Relaxed surfaces of AcPd2 (Cmcm)

Miller indices refer to the conventional cell with roughly a = 4.4 Å, b = 10.5 Å, c = 5.9 Å. A slab's termination, or an adsorbate's site, needn't be the most stable one. Unless it was free, the lattice is the bulk crystal's, which may come from another functional.

A (130) slab (10 Ac and 20 Pd atoms), relaxed in r2SCAN:
30
Lattice="5.9764 0 0 0 8.3673 0 0 0 27.6994" pbc="T T F"
Pd 1.494 4.221 8.016
Ac 1.494 0.94 8.277
Ac 4.482 3.826 8.409
Pd 0.008 6.53 8.694
Pd 2.98 6.53 8.694
Pd 4.482 0.652 8.805
Pd 1.494 7.758 10.818
Pd 3.009 1.739 10.997
Pd 5.956 1.739 10.997
Ac 1.494 4.525 11.004
Ac 4.482 7.244 11.253
Pd 4.482 4.119 11.542
Pd 1.494 2.581 13.291
Ac 4.482 2.172 13.81
Pd 0 5 13.85
Pd 2.988 5 13.85
Ac 1.494 7.828 13.89
Pd 4.482 7.418 14.409
Pd 1.494 5.881 16.157
Ac 1.494 2.755 16.447
Ac 4.482 5.475 16.696
Pd 0.021 8.261 16.703
Pd 2.968 8.261 16.703
Pd 4.482 2.242 16.881
Pd 1.494 0.98 18.895
Pd 2.996 3.47 19.006
Pd 5.968 3.47 19.006
Ac 1.494 6.174 19.291
Ac 4.482 0.692 19.423
Pd 4.482 5.779 19.684

A (011) slab (10 Ac and 20 Pd atoms), relaxed in r2SCAN:
30
Lattice="4.3175 0 0 0 12.1654 0 0 0 27.6906" pbc="T T F"
Pd 0 4.686 8.095
Ac 2.159 11.731 8.243
Pd 2.159 3.149 8.861
Ac 2.159 6.808 8.857
Pd 0 9.622 8.922
Pd 0 1.406 9.3
Pd 2.159 9.444 10.502
Ac 0 4.005 10.923
Pd 0 7.695 11.122
Pd 2.159 1.563 11.247
Ac 0 11.499 11.611
Pd 2.159 6.063 11.909
Pd 0 1.935 13.149
Ac 2.159 8.607 13.42
Pd 2.159 0.211 13.845
Pd 0 6.293 13.845
Ac 2.159 3.98 14.271
Pd 0 10.651 14.542
Pd 2.159 6.524 15.782
Ac 0 1.088 16.08
Pd 2.159 11.024 16.444
Pd 0 4.892 16.569
Ac 0 8.582 16.768
Pd 2.159 3.143 17.189
Pd 0 11.181 18.391
Pd 0 2.965 18.768
Ac 2.159 5.779 18.833
Pd 2.159 9.437 18.83
Ac 2.159 0.856 19.448
Pd 0 7.9 19.596

A (112) slab (10 Ac and 20 Pd atoms), relaxed in r2SCAN:
30
Lattice="5.721 0 0 -2.4627 9.9833 0 0 0 26.2107" pbc="T T F"
Ac 0.79 9.665 7.937
Pd -0.181 4.602 8.204
Pd 0.169 1.817 8.492
Pd 1.682 6.879 8.54
Ac 2.595 3.741 8.645
Pd -2.137 9.002 8.599
Ac -0.905 6.65 10.227
Pd 3.776 1.475 10.374
Pd 1.592 8.631 10.739
Pd 0.056 3.585 10.763
Pd 1.92 5.697 11.011
Ac 0.892 0.552 11.134
Ac 3.174 3.439 12.667
Pd -0.233 8.196 12.819
Pd 4.092 0.375 13.105
Pd 0 5.367 13.105
Pd 0.233 2.537 13.392
Ac 2.547 7.294 13.544
Ac 1.57 0.198 15.077
Pd 3.801 5.037 15.2
Pd -0.056 7.148 15.448
Pd 4.129 2.102 15.472
Pd 1.945 9.258 15.837
Ac 0.905 4.084 15.983
Pd 2.137 1.731 17.611
Ac 3.126 6.993 17.566
Pd 4.039 3.855 17.671
Pd -0.169 8.917 17.719
Pd 0.181 6.131 18.007
Ac 4.931 1.068 18.273

A (010) slab (6 Ac and 12 Pd atoms), relaxed in r2SCAN:
18
Lattice="4.3175 0 0 0 5.9764 0 0 0 30.0985" pbc="T T F"
Ac 0 4.482 8.088
Pd 0 1.494 8.6
Pd 2.159 0.009 9.682
Pd 2.159 2.979 9.682
Pd 0 4.482 10.944
Ac 0 1.494 11.541
Ac 2.159 4.482 13.22
Pd 2.159 1.494 13.891
Pd 0 0 15.049
Pd 0 2.988 15.049
Pd 2.159 4.482 16.208
Ac 2.159 1.494 16.879
Ac 0 4.482 18.557
Pd 0 1.494 19.154
Pd 2.159 2.997 20.416
Pd 2.159 5.967 20.416
Pd 0 4.482 21.498
Ac 0 1.494 22.01

A (111) slab (20 Ac and 40 Pd atoms), relaxed in r2SCAN:
60
Lattice="5.721 0 0 -2.4627 14.3812 0 0 0 32.4161" pbc="T T F"
Pd 0.37 0.021 8.314
Pd 1.35 12.33 8.56
Ac 1.654 4.66 8.75
Ac -1.54 11.662 9.261
Pd 4.274 4.456 9.491
Ac 3.251 0.648 9.674
Pd 1.713 9.785 9.685
Pd 0.279 2.342 9.763
Ac -1.027 7.599 9.799
Pd 1.799 7.168 10.566
Pd -2.251 14.183 10.966
Pd 1.563 12.183 11.283
Pd 0.292 5.004 11.421
Pd -0.395 10.009 11.607
Pd 3.845 2.833 11.672
Ac 2.452 9.443 12.603
Ac 0.932 2.193 12.713
Pd -0.082 7.451 12.81
Pd 4.03 0.285 12.917
Ac 3.194 5.44 12.974
Ac -0.9 12.649 13.144
Pd 1.863 12.062 14.108
Pd 0.228 4.848 14.168
Pd -0.02 9.91 14.505
Pd 4.07 2.751 14.556
Pd 3.823 7.784 14.968
Pd 2.208 0.615 15.079
Ac 0.887 7.18 15.929
Ac 4.992 0.029 15.974
Pd 4.092 5.228 16.208
Pd 0 12.418 16.208
Ac 3.192 10.426 16.442
Ac 1.576 3.276 16.487
Pd 0.255 9.84 17.337
Pd 4.361 2.671 17.448
Pd 2.483 0.545 17.911
Pd 4.114 7.705 17.86
Pd 2.235 5.607 18.248
Pd -1.863 12.775 18.309
Ac 0.9 12.187 19.273
Ac -0.732 5.016 19.442
Pd -1.567 10.17 19.499
Pd 2.545 3.004 19.606
Ac 1.531 8.262 19.703
Ac 0.011 1.012 19.813
Pd 4.339 7.622 20.744
Pd 2.857 0.446 20.809
Pd 2.17 5.451 20.995
Pd -1.563 12.653 21.133
Pd 2.251 10.654 21.45
Pd 0.664 3.288 21.85
Ac 3.49 2.857 22.617
Pd 0.75 0.671 22.731
Pd 2.183 8.114 22.653
Ac -0.788 9.807 22.742
Pd 3.91 5.999 22.925
Ac 1.54 13.174 23.155
Ac 0.808 5.796 23.666
Pd -1.35 12.506 23.856
Pd 2.092 10.434 24.102

A (110) slab (16 Ac and 32 Pd atoms), relaxed in r2SCAN:
48
Lattice="5.9764 0 0 0 11.442 0 0 0 31.7934" pbc="T T F"
Pd 3.036 10.799 8.456
Pd 5.929 10.799 8.456
Ac 1.494 2.177 9.035
Ac 1.494 8.251 9.111
Pd 4.482 1.821 9.424
Pd 4.482 8.07 9.555
Pd 1.494 5.39 10.292
Ac 4.482 4.896 10.362
Pd 1.494 11.194 10.727
Ac 4.482 10.636 10.961
Pd 0.004 7.346 11.837
Pd 2.984 7.346 11.837
Pd 2.995 1.798 11.863
Pd 5.969 1.798 11.863
Ac 1.494 4.204 13.059
Ac 1.494 9.807 13.348
Pd 4.482 3.629 13.364
Pd 4.482 9.205 13.602
Pd 1.494 1.4 14.293
Pd 1.494 7.05 14.298
Ac 4.482 0.841 14.616
Ac 4.482 6.405 14.56
Pd -0.001 3.347 15.814
Pd 2.989 3.347 15.814
Pd 0.001 8.891 15.98
Pd 2.988 8.891 15.98
Ac 1.494 5.833 17.233
Ac 1.494 11.397 17.177
Pd 4.482 5.188 17.496
Pd 4.482 10.838 17.5
Pd 1.494 3.032 18.192
Ac 4.482 2.431 18.445
Pd 1.494 8.609 18.43
Ac 4.482 8.034 18.734
Pd 0.007 10.439 19.931
Pd 2.981 10.439 19.931
Pd 2.993 4.892 19.957
Pd 5.972 4.892 19.957
Ac 1.494 1.602 20.833
Pd 4.482 1.044 21.066
Ac 1.494 7.341 21.432
Pd 4.482 6.847 21.501
Pd 1.494 4.168 22.238
Pd 1.494 10.416 22.37
Ac 4.482 3.986 22.683
Ac 4.482 10.061 22.759
Pd 0.048 1.438 23.337
Pd 2.941 1.438 23.337

A (241) slab (28 Ac and 56 Pd atoms), relaxed in r2SCAN:
84
Lattice="10.2825 0 0 -1.2318 16.5007 0 0 0 27.0804" pbc="T T F"
Pd 0.217 0.043 8.33
Ac 3.987 10.541 8.27
Pd 7.403 0.129 8.522
Ac 4.93 1.794 8.609
Ac 8.992 2.648 8.79
Ac 8.18 10.814 8.929
Pd 6.323 4.395 9.041
Pd 1.233 10.515 9.006
Pd 1.955 2.074 9.08
Pd 5.962 8.734 9.068
Pd 5.647 12.869 9.073
Pd 2.887 12.784 9.676
Pd 3.597 4.281 9.751
Pd 0.683 4.552 10.059
Ac 8.362 6.44 10.141
Pd -0.035 12.764 10.071
Ac 2.187 7.166 10.195
Ac 7.759 14.686 10.194
Pd 4.56 15.145 10.262
Ac 1.365 15.442 10.251
Pd 5.29 6.517 10.465
Pd -0.403 8.999 10.595
Pd 0.021 0.905 10.868
Pd 7.527 0.956 11.152
Pd 4.222 9.136 11.233
Pd 7.219 9.069 11.408
Pd 4.666 0.902 11.541
Pd 9.28 3.249 11.94
Ac 1.649 10.941 11.888
Pd 8.706 11.423 11.948
Ac 5.514 11.815 11.916
Ac 2.166 2.709 11.973
Ac 6.107 3.61 11.97
Pd 2.945 13.82 12.231
Pd 3.473 5.504 12.303
Pd 0.716 5.53 12.739
Pd 0.132 13.779 12.715
Pd 8.181 5.504 13.115
Pd 7.57 13.736 13.184
Ac 5.601 7.455 13.448
Ac 5.071 15.686 13.366
Pd 2.491 7.81 13.54
Pd 1.875 16.06 13.54
Ac 9.663 8.164 13.632
Ac 8.962 16.434 13.715
Pd 7.694 1.883 13.896
Pd 7.084 10.115 13.965
Pd 4.266 10.089 14.341
Pd 4.851 1.84 14.365
Pd 2.037 1.799 14.849
Pd 1.509 10.116 14.778
Pd 6.559 4.196 15.132
Ac 9.157 12.009 15.11
Pd 5.984 12.37 15.14
Ac 2.816 12.91 15.108
Ac 9.75 3.804 15.164
Ac 3.334 4.678 15.193
Pd 0.317 14.717 15.54
Pd 8.045 6.55 15.672
Pd 0.761 6.483 15.848
Pd 7.738 14.663 15.928
Pd 4.962 14.714 16.213
Pd 5.385 6.62 16.486
Pd -0.308 9.102 16.615
Ac 3.617 0.177 16.829
Pd 0.422 0.474 16.819
Ac 7.505 0.933 16.886
Ac 2.796 8.453 16.886
Ac 6.903 9.179 16.94
Pd 5.017 2.855 17.009
Pd 4.299 11.067 17.021
Pd 1.385 11.338 17.33
Pd 2.095 2.835 17.404
Pd 9.618 2.75 18.007
Pd 9.303 6.885 18.012
Pd 8.941 11.224 18.039
Pd 3.027 13.545 18
Pd 3.749 5.104 18.075
Ac 7.085 4.805 18.151
Ac 6.273 12.971 18.29
Ac 0.053 13.825 18.471
Pd 7.861 15.49 18.559
Ac 0.995 5.078 18.811
Pd 4.766 15.576 18.751

A (133) slab (28 Ac and 56 Pd atoms), relaxed in r2SCAN:
84
Lattice="10.2825 0 0 -2.6983 16.5157 0 0 0 27.0701" pbc="T T F"
Pd 7.45 16.107 8.407
Ac 4.434 16.385 8.371
Ac 5.391 7.866 8.457
Pd 6.004 4.989 8.773
Pd 4.632 13.362 8.793
Pd -0.801 14.36 8.931
Ac 0.288 2.929 9.035
Pd 3.182 5.365 9.009
Pd 0.658 6.281 9.038
Pd 1.82 13.672 9.002
Ac -1.139 11.229 9.134
Pd 7.517 2.761 9.647
Pd 6.041 10.94 9.662
Ac 4.327 2.803 9.932
Ac 2.922 11.124 9.889
Pd 1.933 16.312 10.038
Pd 3.022 8.052 10.085
Pd 1.801 0.36 10.288
Pd 7.696 8.865 10.303
Pd 0.309 8.663 10.357
Ac 8.2 5.869 10.51
Pd 9.169 0.772 10.561
Ac 6.761 14.097 10.614
Pd 4.89 5.903 11.189
Pd 3.528 14.17 11.201
Ac 0.364 14.178 11.584
Ac 1.724 5.818 11.652
Pd 1.817 2.731 11.775
Pd 0.425 11.059 11.795
Pd 9.333 3.243 11.895
Pd 7.908 11.437 11.894
Pd 6.475 3.78 12.038
Pd 5.06 11.999 12.047
Ac 6.66 0.587 12.286
Ac 5.264 8.841 12.263
Pd 3.516 0.625 12.694
Pd 2.101 8.851 12.727
Ac -1.108 8.808 13.112
Ac 0.322 0.542 13.184
Pd 9.355 5.654 13.346
Pd -2.234 13.877 13.359
Pd 6.581 6.167 13.535
Pd 5.231 14.425 13.535
Pd 3.807 6.681 13.724
Pd 2.414 14.973 13.712
Ac 2.557 11.792 13.886
Ac 3.987 3.527 13.958
Pd 0.778 3.483 14.343
Pd -0.637 11.71 14.377
Ac 7.897 3.494 14.807
Ac 6.501 11.748 14.784
Pd 8.102 0.336 15.023
Pd 6.686 8.555 15.032
Pd 5.254 0.898 15.176
Pd 3.828 9.092 15.175
Pd 2.454 1.276 15.275
Pd 1.062 9.604 15.295
Ac 1.155 6.517 15.418
Ac -0.183 14.672 15.486
Pd 8.271 6.431 15.882
Pd 6.935 14.68 15.869
Pd 3.993 11.563 16.509
Ac 3.702 14.753 16.456
Ac 4.961 6.466 16.56
Pd 2.57 3.671 16.714
Pd 5.465 3.47 16.767
Pd 1.078 11.975 16.782
Pd -0.144 4.283 16.985
Pd -1.752 12.539 17.032
Ac -1.448 9.531 17.138
Ac -0.044 1.211 17.181
Pd 7.12 1.394 17.408
Pd 5.645 9.573 17.423
Ac 4.018 1.106 17.936
Pd 2.221 6.053 18.032
Ac 2.591 9.405 18.036
Pd -0.303 6.97 18.062
Pd 0.982 14.49 18.14
Pd -1.64 15.179 18.069
Pd 7.157 7.346 18.297
Pd 5.831 15.489 18.277
Ac 7.77 4.469 18.613
Ac 6.029 12.465 18.699
Pd 3.013 12.743 18.664
